Relaxed crystal structures

Ni2Cu3Bi3 (P4/mmm), relaxed in r2SCAN+rVV10:
{"group": "P4/mmm", "cell": {"a": 3.155, "c": 15.159}, "sites": [["Ni", "2g", 0, 0, 0.0803], ["Cu", "1c", 0.5, 0.5, 0], ["Cu", "2h", 0.5, 0.5, 0.1564], ["Bi", "1b", 0, 0, 0.5], ["Bi", "2g", 0, 0, 0.274]]}

Ni2Cu3Bi3 (Cmcm), relaxed in r2SCAN+rVV10:
{"group": "Cmcm", "cell": {"a": 14.117, "b": 7.293, "c": 5.355}, "sites": [["Cu", "4a", 0, 0, 0], ["Cu", "8e", 0.2931, 0, 0], ["Bi", "4c", 0, 0.3791, 0.25], ["Bi", "8g", 0.1488, 0.8166, 0.25], ["Ni", "8g", 0.339, 0.6969, 0.25]]}

Ni2Cu3Bi3 (P3), relaxed in r2SCAN+rVV10:
{"group": "P3", "cell": {"a": 4.349, "c": 88.042}, "sites": [["Ni", "3d", 0.6669, -0.0086, 0], ["Ni", "1a", 0, 0, 0.0224], ["Ni", "1b", "1/3", "2/3", 0.0224], ["Ni", "1c", "2/3", "1/3", 0.0222], ["Ni", "3d", 0.3337, 0.0002, 0.0447], ["Ni", "3d", 0.6668, 0.0001, 0.0671], ["Ni", "1a", 0, 0, 0.0895], ["Ni", "1b", "1/3", "2/3", 0.0895], ["Ni", "1c", "2/3", "1/3", 0.0895], ["Ni", "3d", 0.3332, 0, 0.1118], ["Cu", "3d", 0.6665, 0.0001, 0.1348], ["Cu", "1a", 0, 0, 0.1582], ["Cu", "1b", "1/3", "2/3", 0.1582], ["Cu", "1c", "2/3", "1/3", 0.1582], ["Cu", "3d", 0.3332, 0, 0.1816], ["Cu", "3d", 0.6664, 0, 0.205], ["Cu", "1a", 0, 0, 0.2284], ["Cu", "1b", "1/3", "2/3", 0.2285], ["Cu", "1c", "2/3", "1/3", 0.2285], ["Cu", "3d", 0.333, 0.0002, 0.2519], ["Cu", "3d", 0.6657, -0.0002, 0.2753], ["Cu", "1a", 0, 0, 0.2985], ["Cu", "1b", "1/3", "2/3", 0.2988], ["Cu", "1c", "2/3", "1/3", 0.2987], ["Cu", "3d", 0.336, 0.0015, 0.322], ["Bi", "1a", 0, 0, 0.3494], ["Bi", "1b", "1/3", "2/3", 0.3694], ["Bi", "1c", "2/3", "1/3", 0.3971], ["Bi", "1a", 0, 0, 0.4167], ["Bi", "1b", "1/3", "2/3", 0.4454], ["Bi", "1c", "2/3", "1/3", 0.4648], ["Bi", "1a", 0, 0, 0.4938], ["Bi", "1b", "1/3", "2/3", 0.513], ["Bi", "1c", "2/3", "1/3", 0.5422], ["Bi", "1a", 0, 0, 0.5614], ["Bi", "1b", "1/3", "2/3", 0.5906], ["Bi", "1c", "2/3", "1/3", 0.6098], ["Bi", "1a", 0, 0, 0.6391], ["Bi", "1b", "1/3", "2/3", 0.6583], ["Bi", "1c", "2/3", "1/3", 0.6875], ["Bi", "1a", 0, 0, 0.7067], ["Bi", "1b", "1/3", "2/3", 0.7359], ["Bi", "1c", "2/3", "1/3", 0.7551], ["Bi", "1a", 0, 0, 0.7844], ["Bi", "1b", "1/3", "2/3", 0.8036], ["Bi", "1c", "2/3", "1/3", 0.8328], ["Bi", "1a", 0, 0, 0.852], ["Bi", "1b", "1/3", "2/3", 0.881], ["Bi", "1c", "2/3", "1/3", 0.9004], ["Bi", "1a", 0, 0, 0.9289], ["Bi", "1b", "1/3", "2/3", 0.9486], ["Bi", "1c", "2/3", "1/3", 0.9761]]}

Ni2Cu3Bi3 (P-3), relaxed in r2SCAN+rVV10:
{"group": "P-3", "cell": {"a": 4.337, "c": 87.772}, "sites": [["Cu", "1a", 0, 0, 0], ["Cu", "2d", "1/3", "2/3", 0], ["Cu", "6g", 0.3333, -0.0001, 0.0235], ["Cu", "6g", 0.6668, 0.0001, 0.0471], ["Cu", "2c", 0, 0, 0.0706], ["Cu", "2d", "1/3", "2/3", 0.0706], ["Cu", "2d", "2/3", "1/3", 0.0706], ["Cu", "6g", 0.3333, -0.0001, 0.0941], ["Ni", "6g", 0.6668, 0, 0.1173], ["Ni", "2c", 0, 0, 0.1395], ["Ni", "2d", "1/3", "2/3", 0.1397], ["Ni", "2d", "2/3", "1/3", 0.1395], ["Ni", "6g", 0.3333, 0.0079, 0.162], ["Bi", "2d", "1/3", "2/3", 0.186], ["Bi", "2c", 0, 0, 0.2137], ["Bi", "2d", "2/3", "1/3", 0.2336], ["Bi", "2d", "1/3", "2/3", 0.2624], ["Bi", "2c", 0, 0, 0.2819], ["Bi", "2d", "2/3", "1/3", 0.3111], ["Bi", "2d", "1/3", "2/3", 0.3306], ["Bi", "2c", 0, 0, 0.3597], ["Bi", "2d", "2/3", "1/3", 0.3793], ["Bi", "2d", "1/3", "2/3", 0.4077], ["Bi", "2c", 0, 0, 0.4279], ["Bi", "2d", "2/3", "1/3", 0.4545], ["Bi", "2d", "1/3", "2/3", 0.476], ["Bi", "1b", 0, 0, 0.5]]}

Ni2Cu3Bi3 (P3), relaxed in r2SCAN+rVV10:
{"group": "P3", "cell": {"a": 4.358, "c": 96.561}, "sites": [["Ni", "3d", 0.6601, -0.0001, 0], ["Ni", "1a", 0, 0, 0.0203], ["Ni", "1b", "1/3", "2/3", 0.0204], ["Ni", "1c", "2/3", "1/3", 0.0203], ["Ni", "3d", 0.3335, 0.0003, 0.0407], ["Ni", "3d", 0.6667, 0.0003, 0.0612], ["Ni", "1a", 0, 0, 0.0816], ["Ni", "1b", "1/3", "2/3", 0.0815], ["Ni", "1c", "2/3", "1/3", 0.0815], ["Ni", "3d", 0.3334, 0, 0.1018], ["Ni", "1a", 0, 0, 0.9807], ["Ni", "1b", "1/3", "2/3", 0.9787], ["Cu", "3d", 0.6666, 0, 0.1228], ["Cu", "1a", 0, 0, 0.1441], ["Cu", "1b", "1/3", "2/3", 0.1441], ["Cu", "1c", "2/3", "1/3", 0.1441], ["Cu", "3d", 0.3334, 0, 0.1654], ["Cu", "3d", 0.6667, 0, 0.1867], ["Cu", "1a", 0, 0, 0.208], ["Cu", "1b", "1/3", "2/3", 0.208], ["Cu", "1c", "2/3", "1/3", 0.208], ["Cu", "3d", 0.3334, 0, 0.2294], ["Cu", "3d", 0.667, 0.0002, 0.2507], ["Cu", "1a", 0, 0, 0.2721], ["Cu", "1b", "1/3", "2/3", 0.272], ["Cu", "1c", "2/3", "1/3", 0.272], ["Cu", "3d", 0.3335, -0.0005, 0.2933], ["Cu", "3d", 0.6649, 0.0012, 0.3145], ["Bi", "1a", 0, 0, 0.3394], ["Bi", "1b", "1/3", "2/3", 0.3577], ["Bi", "1c", "2/3", "1/3", 0.3828], ["Bi", "1a", 0, 0, 0.4006], ["Bi", "1b", "1/3", "2/3", 0.4267], ["Bi", "1c", "2/3", "1/3", 0.4443], ["Bi", "1a", 0, 0, 0.4706], ["Bi", "1b", "1/3", "2/3", 0.4881], ["Bi", "1c", "2/3", "1/3", 0.5146], ["Bi", "1a", 0, 0, 0.5321], ["Bi", "1b", "1/3", "2/3", 0.5586], ["Bi", "1c", "2/3", "1/3", 0.5761], ["Bi", "1a", 0, 0, 0.6027], ["Bi", "1b", "1/3", "2/3", 0.6201], ["Bi", "1c", "2/3", "1/3", 0.6467], ["Bi", "1a", 0, 0, 0.6641], ["Bi", "1b", "1/3", "2/3", 0.6907], ["Bi", "1c", "2/3", "1/3", 0.7082], ["Bi", "1a", 0, 0, 0.7347], ["Bi", "1b", "1/3", "2/3", 0.7522], ["Bi", "1c", "2/3", "1/3", 0.7785], ["Bi", "1a", 0, 0, 0.7961], ["Bi", "1b", "1/3", "2/3", 0.8222], ["Bi", "1c", "2/3", "1/3", 0.84], ["Bi", "1a", 0, 0, 0.8653], ["Bi", "1b", "1/3", "2/3", 0.8837], ["Bi", "1c", "2/3", "1/3", 0.9073], ["Bi", "1a", 0, 0, 0.927], ["Bi", "1b", "1/3", "2/3", 0.9483], ["Bi", "1c", "2/3", "1/3", 0.9715]]}

Ni2Cu3Bi3 (C2/m), relaxed in r2SCAN+rVV10:
{"group": "C2/m", "cell": {"a": 12.859, "b": 3.669, "c": 25.305, "beta": 100.66}, "sites": [["Ni", "4i", 0.0115, 0, 0.3905], ["Ni", "4i", 0.3269, 0, 0.1149], ["Ni", "4i", 0.3828, 0, 0.3596], ["Ni", "4i", 0.4706, 0, 0.8691], ["Cu", "4i", 0.0907, 0, 0.4885], ["Cu", "4i", 0.1696, 0, 0.5849], ["Cu", "4i", 0.1989, 0, 0.3738], ["Cu", "4i", 0.2763, 0, 0.4717], ["Cu", "4i", 0.3579, 0, 0.5699], ["Cu", "4i", 0.462, 0, 0.4522], ["Bi", "4i", 0.0702, 0, 0.9408], ["Bi", "4i", 0.0728, 0, 0.8126], ["Bi", "4i", 0.1749, 0, 0.1761], ["Bi", "4i", 0.2084, 0, 0.7023], ["Bi", "4i", 0.3191, 0, 0.9321], ["Bi", "4i", 0.4521, 0, 0.6844]]}
